Relaxed structures from a DFT study of these cases:
- methoxo(methyl)bis(methylcyclopentadienyl)hafnium adsorbed on a full inhibitor layer of acetic acid (bound by AcOH + NH2* → C2H3O2* + NH3; 4.3 per nm²) on amorphous Si3N4 with 4.3 NH2 and 4.3 NH per nm²
- the reaction N-H* + Hf(MeCp)2Me(OMe) → N-Hf(MeCp)2Me* + MeOH (Hf(MeCp)2Me(OMe) = methoxo(methyl)bis(methylcyclopentadienyl)hafnium) at a full inhibitor layer of acetic acid (bound by AcOH + NH2* → C2H3O2* + NH3; 4.3 per nm²) on amorphous Si3N4 with 4.3 NH2 and 4.3 NH per nm²
- the reaction N-H* + Hf(MeCp)2Me(OMe) → N-Hf(MeCp)2(OMe)* + CH4 (Hf(MeCp)2Me(OMe) = methoxo(methyl)bis(methylcyclopentadienyl)hafnium) at a full inhibitor layer of acetic acid (bound by AcOH + NH2* → C2H3O2* + NH3; 4.3 per nm²) on amorphous Si3N4 with 4.3 NH2 and 4.3 NH per nm²
- the reaction [C2H3O2]* + Hf(MeCp)2Me(OMe) → Me* + [C2H3O2]Hf(MeCp)2(OMe) (Hf(MeCp)2Me(OMe) = methoxo(methyl)bis(methylcyclopentadienyl)hafnium) at a full inhibitor layer of acetic acid (bound by AcOH + NH2* → C2H3O2* + NH3; 4.3 per nm²) on amorphous Si3N4 with 4.3 NH2 and 4.3 NH per nm²
- methoxo(methyl)bis(methylcyclopentadienyl)hafnium adsorbed on a full inhibitor layer of acetic acid (bound by AcOH + NH2* → C2H3O2* + NH3; 4.3 per nm²), less one molecule per cell, on amorphous Si3N4 with 4.3 NH2 and 4.3 NH per nm²
- the reaction N-H* + Hf(MeCp)2Me(OMe) → N-Hf(MeCp)2(OMe)* + CH4 (Hf(MeCp)2Me(OMe) = methoxo(methyl)bis(methylcyclopentadienyl)hafnium) at a full inhibitor layer of acetic acid (bound by AcOH + NH2* → C2H3O2* + NH3; 4.3 per nm²), less one molecule per cell, on amorphous Si3N4 with 4.3 NH2 and 4.3 NH per nm²
- the reaction [C2H3O2]* + Hf(MeCp)2Me(OMe) → Me* + [C2H3O2]Hf(MeCp)2(OMe) (Hf(MeCp)2Me(OMe) = methoxo(methyl)bis(methylcyclopentadienyl)hafnium) at a full inhibitor layer of acetic acid (bound by AcOH + NH2* → C2H3O2* + NH3; 4.3 per nm²), less one molecule per cell, on amorphous Si3N4 with 4.3 NH2 and 4.3 NH per nm²
- the reaction N-H* + Hf(MeCp)2Me(OMe) → N-Hf(MeCp)2Me* + MeOH (Hf(MeCp)2Me(OMe) = methoxo(methyl)bis(methylcyclopentadienyl)hafnium) at a full inhibitor layer of acetic acid (bound by AcOH + NH2* → C2H3O2* + NH3; 4.3 per nm²), less one molecule per cell, on amorphous Si3N4 with 4.3 NH2 and 4.3 NH per nm²

They can include metastable forms and reference structures, such as a clean host or a free molecule. Learned potentials proposed many of the starting structures, and made any amorphous part.

A slab (C24H53HfN41O11Si31), relaxed in r2SCAN+rVV10 with the first 39 atoms held:
161
Lattice="10.7284 0 0 0.5929 10.8538 0 0 0 27.5" pbc="T T F"
H 2.188 4.547 6
H 5.754 2.33 6.18
H 10.494 4.261 6.169
H 3.997 7.335 6.398
H 6.981 8.052 6.417
H 3.483 2.948 6.589
H 6.258 10.457 6.727
H 5.228 4.859 6.786
Si 1.007 4.577 6.898
H 1.956 8.568 7.009
H 10.335 1.802 7.178
N 3.734 6.919 7.282
Si 5.192 1.868 7.478
N 3.711 2.662 7.536
N 8.811 6.255 7.483
H 2.967 10.382 7.474
N 5.474 0.144 7.553
H 8.732 0.884 7.605
H 11.187 8.916 7.608
N 0.959 6.191 7.706
Si 7.428 7.49 7.714
N 8.138 0.096 7.828
Si 4.791 5.75 7.882
Si 2.231 7.385 7.867
N 10.335 8.554 8.019
N 1.193 3.546 8.275
Si 10.277 6.88 8.401
N 3.258 10.443 8.433
Si 10.619 2.415 8.501
N 6.178 6.616 8.522
Si 6.697 0.455 8.707
N 6.376 2.136 8.839
Si 2.889 3.427 8.774
Si 9.291 9.658 8.783
Si 8.696 4.95 8.914
N 7.897 8.588 8.904
N 9.094 3.269 8.985
N 3.942 4.813 9.137
N 2.371 7.853 9.543
Si 2.261 0.793 9.618
N 0.539 1.148 9.579
Si 3.482 9.259 9.633
Si 7.49 3.038 9.839
N 9.797 5.962 9.791
N 7.272 4.746 9.886
N 3.08 2.263 9.989
N 4.976 8.627 10.006
Si 6.63 8.922 10.028
Si 6.419 6.203 10.214
N 7.107 10.53 10.341
N 9.647 10.517 10.31
Si 3.935 5.085 10.831
N 3.414 10.555 10.808
Si 10.518 0.264 10.905
Si 1.973 7.063 11.1
N 7.028 7.599 11.093
N 5.011 6.286 11.241
N 2.301 5.33 11.269
N 7.766 2.498 11.479
Si 10.032 5.746 11.455
Si 8.429 10.295 11.505
Si 3.668 2.452 11.601
N 4.663 3.792 11.636
Si 4.715 7.943 11.635
N 0.962 9.687 11.625
N 0.391 7.044 11.747
N 10.508 4.1 11.812
N 4.747 1.256 12.148
N 3.04 7.994 12.137
N 10.461 1.358 12.295
Si 9.416 2.76 12.271
Si 1.439 4.224 12.317
N 8.985 8.832 12.344
Si 4.375 10.709 12.26
Si 10.656 8.556 12.431
Si 6.438 1.706 12.505
N 2.216 2.692 12.548
N 8.725 6.014 12.523
Si 7.945 7.498 12.506
H 4.902 4.101 12.577
N 5.231 9.278 12.62
Si 2.147 9.36 12.842
N 7.303 0.294 12.858
Si 1.278 1.388 13.206
H 8.543 5.368 13.284
N 2.93 10.843 13.304
H 5.898 9.286 13.376
H 7.699 0.145 13.777
O 9.054 3.217 13.828
O 6.251 2.67 13.866
O 1.324 4.938 13.851
O 7.042 7.675 13.894
N 0.879 8.783 13.881
O 3.54 5.153 14.139
C 2.406 5.312 14.542
H 0.998 8.067 14.583
O 0.837 1.784 14.745
C 6.606 6.779 14.812
O 7.041 5.657 14.887
O 5.262 0.996 15.008
C 5.618 2.152 14.956
H 4.684 7.606 15.033
C 8.936 2.672 15.053
O 8.592 1.531 15.244
H 4.894 4.021 15.635
C 5.541 7.371 15.671
H 2.886 0.145 15.875
C 1.568 1.784 15.9
H 8.722 4.587 15.944
C 2.082 5.938 15.859
H 1.039 6.245 15.916
C 5.425 3.156 16.038
H 10.345 3.885 16.039
H 2.748 6.78 16.036
C 9.276 3.664 16.118
H 5.903 8.304 16.107
H 9.342 9.974 16.072
H 9.72 7.311 16.151
H 1.8 10.546 16.188
C 1.974 0.436 16.402
H 6.396 3.522 16.375
H 5.251 6.67 16.448
O 1.807 2.824 16.456
H 2.258 5.193 16.637
C 8.824 9.274 16.714
C 9.044 7.876 16.776
H 4.872 2.709 16.86
H 9.058 3.257 17.103
H 7.263 0.879 17.371
H 9.779 1.02 17.352
H 5.656 0.185 17.512
H 2.175 0.498 17.469
C 7.837 9.617 17.666
C 8.173 7.341 17.76
C 6.677 0.126 17.899
H 1.94 7.807 17.949
H 8.086 6.301 18.035
H 10.821 5.836 18.052
C 7.446 8.415 18.318
C 10.021 0.923 18.417
H 0.23 1.458 18.614
C 1.324 7.547 18.797
O 10.729 10.436 18.784
C 11.081 6.513 18.851
H 6.647 0.379 18.961
H 9.226 1.417 18.991
Hf 9.855 8.721 18.985
H 6.71 8.342 19.104
H 2.515 9.931 19.594
C 10.497 6.538 20.132
C 1.371 8.187 20.063
H 9.706 5.894 20.486
C 2.286 9.298 20.452
H 7.947 10.057 20.631
H 3.228 8.907 20.847
C 8.717 9.308 20.841
C 11.122 7.573 20.873
H 1.837 9.929 21.22
H 8.218 8.475 21.348
H 9.409 9.754 21.564
H 10.892 7.845 21.891

A slab (C24H53HfN41O11Si31), relaxed in r2SCAN+rVV10 with the first 39 atoms held:
161
Lattice="10.7284 0 0 0.5929 10.8538 0 0 0 27.5" pbc="T T F"
H 2.188 4.547 6
H 5.754 2.33 6.18
H 10.494 4.261 6.169
H 3.997 7.335 6.398
H 6.981 8.052 6.417
H 3.483 2.948 6.589
H 6.258 10.457 6.727
H 5.228 4.859 6.786
Si 1.007 4.577 6.898
H 1.956 8.568 7.009
H 10.335 1.802 7.178
N 3.734 6.919 7.282
Si 5.192 1.868 7.478
N 3.711 2.662 7.536
N 8.811 6.255 7.483
H 2.967 10.382 7.474
N 5.474 0.144 7.553
H 8.732 0.884 7.605
H 11.187 8.916 7.608
N 0.959 6.191 7.706
Si 7.428 7.49 7.714
N 8.138 0.096 7.828
Si 4.791 5.75 7.882
Si 2.231 7.385 7.867
N 10.335 8.554 8.019
N 1.193 3.546 8.275
Si 10.277 6.88 8.401
N 3.258 10.443 8.433
Si 10.619 2.415 8.501
N 6.178 6.616 8.522
Si 6.697 0.455 8.707
N 6.376 2.136 8.839
Si 2.889 3.427 8.774
Si 9.291 9.658 8.783
Si 8.696 4.95 8.914
N 7.897 8.588 8.904
N 9.094 3.269 8.985
N 3.942 4.813 9.137
N 2.371 7.853 9.543
Si 2.261 0.794 9.617
N 0.538 1.144 9.575
Si 3.485 9.258 9.633
Si 7.493 3.036 9.837
N 9.794 5.965 9.791
N 7.27 4.743 9.881
N 3.081 2.264 9.991
N 4.978 8.625 10.013
Si 6.634 8.918 10.033
Si 6.42 6.199 10.213
N 7.104 10.528 10.343
N 9.643 10.511 10.315
Si 3.932 5.093 10.829
N 3.421 10.558 10.806
Si 10.518 0.26 10.902
Si 1.968 7.069 11.103
N 7.047 7.587 11.084
N 5.013 6.289 11.242
N 2.3 5.337 11.277
N 7.774 2.498 11.475
Si 10.03 5.748 11.451
Si 8.422 10.294 11.512
Si 3.667 2.458 11.604
N 4.659 3.8 11.636
Si 4.706 7.942 11.638
N 0.967 9.682 11.615
N 0.385 7.048 11.75
N 10.508 4.1 11.803
N 3.037 7.997 12.138
N 4.749 1.265 12.162
N 10.47 1.358 12.29
Si 9.422 2.762 12.269
Si 1.434 4.231 12.32
Si 4.383 10.712 12.252
Si 10.654 8.563 12.435
N 8.979 8.831 12.359
Si 6.446 1.709 12.499
N 8.713 5.996 12.519
Si 7.946 7.488 12.503
N 2.219 2.704 12.553
H 4.914 4.105 12.572
N 5.25 9.283 12.602
Si 2.149 9.367 12.842
N 7.292 0.291 12.863
Si 1.284 1.392 13.199
N 2.942 10.846 13.301
H 8.697 5.442 13.37
H 5.827 9.253 13.427
H 7.752 0.204 13.764
O 6.277 2.709 13.838
O 9.086 3.185 13.842
O 1.265 4.949 13.851
O 6.981 7.604 13.872
N 0.879 8.807 13.873
O 3.453 5.257 14.21
C 2.299 5.379 14.572
H 0.959 8.16 14.642
O 0.868 1.779 14.745
C 5.669 2.249 14.966
C 9.024 2.53 15.026
C 6.897 6.863 14.993
O 5.337 1.094 15.105
O 8.654 1.389 15.136
O 7.723 6.029 15.29
H 4.87 6.533 15.378
H 4.666 3.991 15.58
H 5.365 8.207 15.658
C 1.693 1.851 15.832
C 5.668 7.168 15.781
H 10.372 3.897 15.926
C 1.9 6.021 15.868
H 0.845 6.293 15.876
H 9.321 7.936 15.893
H 2.953 0.189 16.013
C 5.457 3.338 15.96
H 6.356 3.948 16.049
H 2.531 6.889 16.058
O 2.08 2.917 16.232
C 9.424 3.413 16.16
H 8.676 4.199 16.27
H 7.298 9.662 16.3
H 1.831 10.656 16.256
C 2.016 0.534 16.46
C 9.336 8.789 16.555
H 2.071 5.291 16.662
H 5.828 6.935 16.831
C 8.27 9.694 16.773
H 5.154 2.925 16.917
H 9.504 2.837 17.078
C 10.431 9.222 17.342
H 7.317 1.756 17.371
H 9.702 5.838 17.44
H 0.671 8.749 17.398
H 2.173 0.672 17.529
H 7.077 5.241 17.704
C 8.682 10.666 17.707
H 5.584 9.65 17.795
C 10.022 10.365 18.061
C 7.31 1 18.159
H 6.266 0.758 18.367
C 9.572 6.128 18.471
H 4.676 8.368 18.624
C 5.539 9.041 18.709
H 10.026 0.069 18.768
C 7.164 5.205 18.79
O 6.708 8.313 18.914
Hf 8.659 8.411 18.921
H 0.809 7.044 19.009
H 7.746 1.44 19.056
H 7.179 4.152 19.088
H 6.276 5.667 19.224
C 8.404 5.898 19.243
C 10.537 6.761 19.298
H 5.352 9.717 19.553
C 8.636 6.444 20.523
C 9.951 6.97 20.561
H 8.186 10.62 20.603
C 8.766 9.705 20.761
H 9.77 10.015 21.069
H 7.917 6.478 21.329
H 10.414 7.456 21.405
H 8.318 9.18 21.61

A slab (C24H53HfN41O11Si31), relaxed in r2SCAN+rVV10 with the first 39 atoms held:
161
Lattice="10.7284 0 0 0.5929 10.8538 0 0 0 27.5" pbc="T T F"
H 2.188 4.547 6
H 5.754 2.33 6.18
H 10.494 4.261 6.169
H 3.997 7.335 6.398
H 6.981 8.052 6.417
H 3.483 2.948 6.589
H 6.258 10.457 6.727
H 5.228 4.859 6.786
Si 1.007 4.577 6.898
H 1.956 8.568 7.009
H 10.335 1.802 7.178
N 3.734 6.919 7.282
Si 5.192 1.868 7.478
N 3.711 2.662 7.536
N 8.811 6.255 7.483
H 2.967 10.382 7.474
N 5.474 0.144 7.553
H 8.732 0.884 7.605
H 11.187 8.916 7.608
N 0.959 6.191 7.706
Si 7.428 7.49 7.714
N 8.138 0.096 7.828
Si 4.791 5.75 7.882
Si 2.231 7.385 7.867
N 10.335 8.554 8.019
N 1.193 3.546 8.275
Si 10.277 6.88 8.401
N 3.258 10.443 8.433
Si 10.619 2.415 8.501
N 6.178 6.616 8.522
Si 6.697 0.455 8.707
N 6.376 2.136 8.839
Si 2.889 3.427 8.774
Si 9.291 9.658 8.783
Si 8.696 4.95 8.914
N 7.897 8.588 8.904
N 9.094 3.269 8.985
N 3.942 4.813 9.137
N 2.371 7.853 9.543
Si 2.263 0.794 9.617
N 0.54 1.144 9.573
Si 3.482 9.26 9.635
Si 7.489 3.037 9.838
N 9.796 5.963 9.79
N 7.272 4.746 9.886
N 3.084 2.264 9.991
N 4.977 8.63 10.009
Si 6.632 8.923 10.029
Si 6.419 6.202 10.213
N 7.109 10.531 10.341
N 9.648 10.513 10.309
Si 3.933 5.085 10.832
N 3.415 10.557 10.811
Si 10.519 0.262 10.899
Si 1.97 7.062 11.1
N 7.032 7.596 11.089
N 5.01 6.287 11.239
N 2.299 5.329 11.27
N 7.763 2.494 11.474
Si 10.03 5.745 11.454
Si 8.431 10.3 11.506
Si 3.668 2.452 11.607
N 4.66 3.795 11.642
Si 4.714 7.943 11.632
N 0.961 9.687 11.626
N 0.388 7.045 11.745
N 10.504 4.096 11.803
N 3.039 7.992 12.137
N 4.747 1.258 12.165
N 10.461 1.357 12.282
Si 9.412 2.754 12.265
Si 1.433 4.221 12.314
Si 4.376 10.71 12.263
Si 10.654 8.556 12.431
N 8.98 8.836 12.351
Si 6.443 1.713 12.515
N 2.211 2.689 12.547
N 8.729 6.018 12.528
Si 7.942 7.499 12.505
H 4.9 4.102 12.583
N 5.242 9.281 12.611
Si 2.147 9.359 12.842
N 7.335 0.318 12.858
Si 1.271 1.386 13.197
H 8.531 5.364 13.277
N 2.931 10.84 13.312
H 5.84 9.259 13.423
H 7.605 0.059 13.795
O 9.051 3.206 13.819
O 6.255 2.688 13.867
O 1.303 4.926 13.85
O 7.028 7.661 13.889
N 0.882 8.773 13.88
O 3.514 5.147 14.168
C 2.376 5.29 14.563
H 1.006 8.046 14.57
O 0.792 1.733 14.735
C 6.579 6.751 14.788
O 7.052 5.647 14.885
H 4.604 7.452 14.906
O 5.399 0.97 15.047
C 5.689 2.143 14.982
C 8.967 2.713 15.07
O 8.583 1.599 15.324
C 5.447 7.303 15.586
H 4.826 3.937 15.684
C 1.553 1.717 15.87
H 10.448 3.968 15.895
H 8.823 4.653 15.911
C 2.02 5.88 15.89
H 0.992 6.238 15.906
H 2.468 10.49 15.91
H 5.728 8.271 16.003
C 5.475 3.145 16.062
C 9.396 3.739 16.072
H 2.713 6.678 16.148
H 9.486 7.78 16.09
O 2.134 2.704 16.237
H 6.423 3.619 16.317
H 5.167 6.608 16.371
H 8.653 10.315 16.364
C 1.508 0.41 16.586
H 2.118 5.093 16.64
H 0.472 0.159 16.828
C 8.729 8.124 16.781
H 5.025 2.666 16.925
C 8.274 9.459 16.908
H 9.257 3.368 17.085
H 5.316 0.233 17.494
H 2.114 0.454 17.487
C 7.989 7.322 17.688
H 1.494 8.24 17.73
H 8.78 1.259 17.77
H 8.083 6.256 17.824
H 10.609 6.084 17.911
C 7.268 9.498 17.902
C 6.485 10.694 18.335
C 7.104 8.173 18.385
C 0.996 7.884 18.623
H 6.536 0.647 18.692
C 9.298 1.124 18.726
H 10.273 1.625 18.661
C 10.886 6.743 18.719
O 10.056 10.629 19.026
Hf 9.45 8.795 19.063
H 5.797 10.435 19.14
H 6.411 7.876 19.157
H 8.722 1.623 19.514
H 1.836 10.446 19.552
C 1.111 8.465 19.915
C 10.43 6.652 20.046
H 3.002 9.369 20.331
C 1.945 9.644 20.282
H 9.745 5.913 20.437
C 11.017 7.716 20.779
H 7.422 9.642 20.865
C 8.294 8.992 20.986
H 1.656 10.04 21.256
H 7.933 8.04 21.39
H 10.861 7.919 21.827
H 8.931 9.445 21.753

A slab (C10H33N41O10Si31), relaxed in r2SCAN+rVV10 with the first 39 atoms held:
125
Lattice="10.7284 0 0 0.5929 10.8538 0 0 0 25" pbc="T T F"
H 2.188 4.547 6
H 5.754 2.33 6.18
H 10.494 4.261 6.169
H 3.997 7.335 6.398
H 6.981 8.052 6.418
H 3.483 2.948 6.589
H 6.258 10.457 6.727
H 5.228 4.859 6.786
Si 1.007 4.577 6.898
H 1.956 8.568 7.009
H 10.335 1.802 7.179
N 3.734 6.919 7.282
Si 5.192 1.868 7.478
N 3.711 2.662 7.536
N 8.811 6.255 7.483
H 2.967 10.382 7.474
N 5.474 0.144 7.553
H 8.732 0.884 7.606
H 11.187 8.916 7.608
N 0.959 6.191 7.706
Si 7.428 7.49 7.714
N 8.138 0.096 7.828
Si 4.791 5.75 7.882
Si 2.231 7.385 7.867
N 10.335 8.554 8.019
N 1.193 3.546 8.275
Si 10.277 6.88 8.401
N 3.258 10.443 8.433
Si 10.619 2.415 8.501
N 6.178 6.616 8.522
Si 6.697 0.455 8.707
N 6.376 2.136 8.839
Si 2.889 3.427 8.774
Si 9.291 9.658 8.783
Si 8.696 4.95 8.914
N 7.897 8.588 8.904
N 9.094 3.269 8.985
N 3.942 4.813 9.137
N 2.371 7.853 9.543
Si 2.259 0.793 9.617
N 0.536 1.144 9.576
Si 3.485 9.259 9.634
Si 7.494 3.037 9.838
N 9.796 5.961 9.79
N 7.269 4.743 9.879
N 3.08 2.264 9.99
N 4.978 8.628 10.015
Si 6.633 8.918 10.032
Si 6.419 6.199 10.212
N 7.103 10.528 10.344
N 9.641 10.51 10.317
Si 3.931 5.092 10.828
N 3.418 10.558 10.807
Si 10.514 0.262 10.905
Si 1.967 7.067 11.102
N 7.047 7.587 11.082
N 5.01 6.29 11.236
N 2.299 5.336 11.272
N 7.776 2.504 11.478
Si 10.031 5.747 11.451
Si 8.419 10.296 11.516
Si 3.667 2.457 11.602
N 4.658 3.8 11.636
Si 4.706 7.941 11.639
N 0.961 9.686 11.623
N 0.384 7.048 11.748
N 10.511 4.105 11.821
N 3.035 7.995 12.139
N 4.749 1.265 12.156
N 10.467 1.36 12.293
Si 9.42 2.764 12.281
Si 1.441 4.232 12.325
Si 4.383 10.712 12.254
Si 10.651 8.561 12.436
N 8.974 8.833 12.368
Si 6.442 1.719 12.499
N 8.706 5.991 12.511
Si 7.941 7.487 12.502
N 2.219 2.7 12.551
H 4.897 4.108 12.575
N 5.251 9.283 12.602
Si 2.146 9.363 12.844
N 7.293 0.302 12.866
Si 1.284 1.391 13.198
N 2.94 10.843 13.303
H 8.743 5.478 13.385
H 5.807 9.244 13.442
H 7.758 0.224 13.764
O 6.28 2.724 13.834
O 9.082 3.175 13.858
O 1.314 4.955 13.854
O 6.951 7.565 13.855
N 0.878 8.79 13.879
O 3.516 5.226 14.189
C 2.368 5.362 14.565
H 0.979 8.093 14.601
O 0.86 1.765 14.746
C 5.676 2.266 14.967
O 5.279 1.132 15.083
C 9.003 2.551 15.058
C 7.054 6.949 15.05
O 8.619 1.417 15.195
O 8.01 6.281 15.367
H 5.002 6.656 15.416
H 4.804 4.049 15.664
C 1.679 1.839 15.838
C 1.998 6.006 15.867
H 0.93 6.205 15.934
C 5.84 7.178 15.889
H 5.596 8.242 15.918
H 3.243 10.843 15.918
C 5.558 3.334 16.002
H 10.442 3.79 15.985
H 2.575 6.922 15.997
H 6.5 3.876 16.099
O 2.12 2.896 16.203
C 9.421 3.455 16.17
H 8.795 4.348 16.178
C 1.907 0.528 16.512
H 1.585 10.79 16.515
H 2.275 5.314 16.665
H 5.251 2.9 16.948
H 6 6.795 16.893
H 9.359 2.928 17.119
H 2.292 0.688 17.516

A slab (C10H33N41O10Si31), relaxed in r2SCAN+rVV10 with the first 39 atoms held:
125
Lattice="10.7284 0 0 0.5929 10.8538 0 0 0 25" pbc="T T F"
H 2.188 4.547 6
H 5.754 2.33 6.18
H 10.494 4.261 6.169
H 3.997 7.335 6.398
H 6.981 8.052 6.418
H 3.483 2.948 6.589
H 6.258 10.457 6.727
H 5.228 4.859 6.786
Si 1.007 4.577 6.898
H 1.956 8.568 7.009
H 10.335 1.802 7.179
N 3.734 6.919 7.282
Si 5.192 1.868 7.478
N 3.711 2.662 7.536
N 8.811 6.255 7.483
H 2.967 10.382 7.474
N 5.474 0.144 7.553
H 8.732 0.884 7.606
H 11.187 8.916 7.608
N 0.959 6.191 7.706
Si 7.428 7.49 7.714
N 8.138 0.096 7.828
Si 4.791 5.75 7.882
Si 2.231 7.385 7.867
N 10.335 8.554 8.019
N 1.193 3.546 8.275
Si 10.277 6.88 8.401
N 3.258 10.443 8.433
Si 10.619 2.415 8.501
N 6.178 6.616 8.522
Si 6.697 0.455 8.707
N 6.376 2.136 8.839
Si 2.889 3.427 8.774
Si 9.291 9.658 8.783
Si 8.696 4.95 8.914
N 7.897 8.588 8.904
N 9.094 3.269 8.985
N 3.942 4.813 9.137
N 2.371 7.853 9.543
Si 2.266 0.796 9.617
N 0.545 1.147 9.568
Si 3.479 9.262 9.64
Si 7.488 3.037 9.841
N 9.789 5.969 9.79
N 7.271 4.748 9.888
N 3.082 2.269 9.994
N 4.978 8.629 9.998
Si 6.628 8.93 10.021
Si 6.417 6.205 10.218
N 7.113 10.533 10.34
N 9.658 10.525 10.295
Si 3.939 5.081 10.829
N 3.418 10.564 10.811
Si 10.532 0.258 10.895
Si 1.988 7.07 11.109
N 6.993 7.618 11.118
N 5.01 6.282 11.247
N 2.323 5.333 11.311
N 7.76 2.489 11.478
Si 10.037 5.746 11.451
Si 8.447 10.294 11.488
Si 3.668 2.446 11.609
N 4.672 3.783 11.623
Si 4.744 7.955 11.636
N 0.977 9.684 11.617
N 0.402 7.039 11.735
N 10.506 4.094 11.787
N 3.059 8.007 12.136
N 4.744 1.248 12.16
N 10.464 1.359 12.272
Si 9.418 2.757 12.257
Si 1.425 4.231 12.34
N 9.007 8.824 12.292
Si 4.357 10.707 12.281
Si 10.673 8.552 12.423
Si 6.44 1.681 12.507
H 5.053 4.059 12.521
N 8.72 6.016 12.514
Si 7.962 7.51 12.502
N 2.218 2.704 12.559
N 5.209 9.277 12.666
N 7.303 0.264 12.851
Si 2.141 9.358 12.866
Si 1.271 1.397 13.201
H 6.049 9.405 13.21
H 8.561 5.374 13.282
N 2.917 10.85 13.317
H 7.749 0.165 13.757
O 9.057 3.207 13.815
O 1.224 4.934 13.844
H 3.924 5.764 13.811
O 6.269 2.636 13.879
O 7.137 7.774 13.925
N 0.873 8.766 13.875
H 3.635 4.119 14.432
C 3.5 5.181 14.635
H 0.973 8.052 14.588
O 0.743 1.715 14.729
C 2.046 5.512 14.744
O 6.845 5.756 14.856
C 6.646 6.948 14.869
O 5.414 0.879 15.011
C 5.769 2.031 15.007
C 8.936 2.652 15.04
O 8.599 1.509 15.226
H 4.924 8.054 15.39
H 4.008 5.453 15.554
O 1.585 6.26 15.572
C 1.503 1.781 15.859
O 2.46 2.505 15.946
H 10.209 4.109 15.933
C 5.835 7.693 15.878
H 6.032 3.944 15.958
H 8.494 4.455 16.046
C 9.232 3.653 16.109
C 5.734 2.928 16.199
H 6.372 8.58 16.214
H 4.727 2.898 16.614
H 1.781 10.7 16.603
H 5.576 7.05 16.713
C 0.981 0.873 16.919
H 6.413 2.504 16.941
H 10.624 0.958 16.986
H 9.19 3.184 17.088
H 1.463 1.073 17.871

A slab (C24H53HfN41O11Si31), relaxed in r2SCAN+rVV10 with the first 39 atoms held:
161
Lattice="10.7284 0 0 0.5929 10.8538 0 0 0 27.5" pbc="T T F"
H 2.188 4.547 6
H 5.754 2.33 6.18
H 10.494 4.261 6.169
H 3.997 7.335 6.398
H 6.981 8.052 6.417
H 3.483 2.948 6.589
H 6.258 10.457 6.727
H 5.228 4.859 6.786
Si 1.007 4.577 6.898
H 1.956 8.568 7.009
H 10.335 1.802 7.178
N 3.734 6.919 7.282
Si 5.192 1.868 7.478
N 3.711 2.662 7.536
N 8.811 6.255 7.483
H 2.967 10.382 7.474
N 5.474 0.144 7.553
H 8.732 0.884 7.605
H 11.187 8.916 7.608
N 0.959 6.191 7.706
Si 7.428 7.49 7.714
N 8.138 0.096 7.828
Si 4.791 5.75 7.882
Si 2.231 7.385 7.867
N 10.335 8.554 8.019
N 1.193 3.546 8.275
Si 10.277 6.88 8.401
N 3.258 10.443 8.433
Si 10.619 2.415 8.501
N 6.178 6.616 8.522
Si 6.697 0.455 8.707
N 6.376 2.136 8.839
Si 2.889 3.427 8.774
Si 9.291 9.658 8.783
Si 8.696 4.95 8.914
N 7.897 8.588 8.904
N 9.094 3.269 8.985
N 3.942 4.813 9.137
N 2.371 7.853 9.543
Si 2.261 0.799 9.612
N 0.54 1.14 9.578
Si 3.473 9.265 9.638
Si 7.49 3.037 9.831
N 9.806 5.959 9.789
N 7.27 4.744 9.888
N 3.093 2.265 9.987
N 4.97 8.644 10.028
Si 6.63 8.922 10.03
Si 6.419 6.206 10.213
N 7.12 10.528 10.339
N 9.668 10.49 10.314
Si 3.932 5.103 10.824
N 3.412 10.569 10.803
Si 10.55 0.216 10.917
Si 1.945 7.097 11.126
N 7.044 7.592 11.067
N 5.007 6.301 11.247
N 2.306 5.35 11.291
N 7.768 2.476 11.463
Si 10.017 5.753 11.46
Si 8.451 10.269 11.501
Si 3.692 2.458 11.594
N 4.681 3.803 11.61
Si 4.68 7.957 11.644
N 0.97 9.65 11.668
N 10.487 4.084 11.787
N 11.097 7.047 11.787
N 4.747 1.259 12.191
Si 9.427 2.723 12.246
N 3.023 7.995 12.176
N 10.502 1.35 12.283
Si 1.416 4.226 12.285
Si 4.356 10.706 12.254
N 8.965 8.813 12.381
Si 6.465 1.677 12.5
N 2.243 2.726 12.531
H 5.084 4.085 12.498
N 8.699 6.002 12.513
Si 7.909 7.486 12.502
Si 10.655 8.555 12.551
N 5.264 9.291 12.607
N 7.41 0.332 12.847
Si 2.108 9.344 12.967
H 8.382 5.279 13.148
Si 1.302 1.419 13.187
N 2.327 0.014 13.298
H 5.527 9.176 13.579
O 9.034 3.131 13.815
O 1.22 4.952 13.797
H 7.994 10.746 13.753
O 6.294 2.631 13.887
H 3.993 5.743 13.891
O 6.982 7.617 13.892
N 0.859 8.765 14.006
H 3.627 4.074 14.353
O 6.713 5.489 14.529
C 3.489 5.116 14.635
O 0.908 1.987 14.702
C 2.053 5.501 14.654
H 9.712 6.582 14.697
C 6.684 6.67 14.805
C 9.007 2.517 15.005
H 3.584 7.93 15.003
H 8.844 9.135 14.951
O 5.789 0.822 15.125
O 8.974 1.31 15.138
C 5.97 2.018 15.05
H 3.534 1.333 15.235
H 3.431 9.657 15.235
O 1.629 6.331 15.437
H 3.927 5.326 15.607
C 9.593 7.141 15.613
C 1.73 2.346 15.727
C 9.162 8.484 15.748
C 3.189 8.694 15.687
H 10.207 0.076 15.806
H 8.49 4.392 15.883
H 6.347 3.892 16.034
C 2.821 1.396 16.057
C 9.061 3.497 16.12
C 6.306 7.212 16.141
Hf 1.004 8.297 16.144
H 6.2 8.293 16.133
H 2.425 0.388 16.159
C 5.831 2.954 16.207
H 10.112 3.787 16.211
H 4.77 3.177 16.335
O 1.516 3.37 16.331
O 0.729 10.526 16.407
H 5.372 6.763 16.478
H 3.779 8.623 16.605
H 7.091 6.93 16.848
C 9.917 6.67 16.902
H 3.32 1.71 16.968
H 8.169 0.093 17.129
H 6.166 2.45 17.112
H 8.73 3.048 17.054
H 10.315 5.698 17.139
C 9.161 8.823 17.117
H 10.606 1.484 17.366
C 0.175 0.466 17.609
H 7.445 9.935 17.683
C 8.535 10.045 17.702
C 9.67 7.713 17.822
H 1.19 0.448 17.988
H 3.763 5.842 18.112
H 1.203 6.424 18.296
C 1.992 7.158 18.298
H 10.232 0.058 18.36
C 3.357 6.818 18.352
H 3.336 0.149 18.742
C 1.878 8.527 18.709
H 8.823 10.193 18.744
C 4.077 7.932 18.798
H 9.816 7.658 18.891
H 5.151 7.991 18.93
C 3.18 8.989 19.022
H 0.969 8.998 19.062
C 3.565 10.339 19.536
H 2.731 10.842 20.031
H 4.373 10.257 20.265
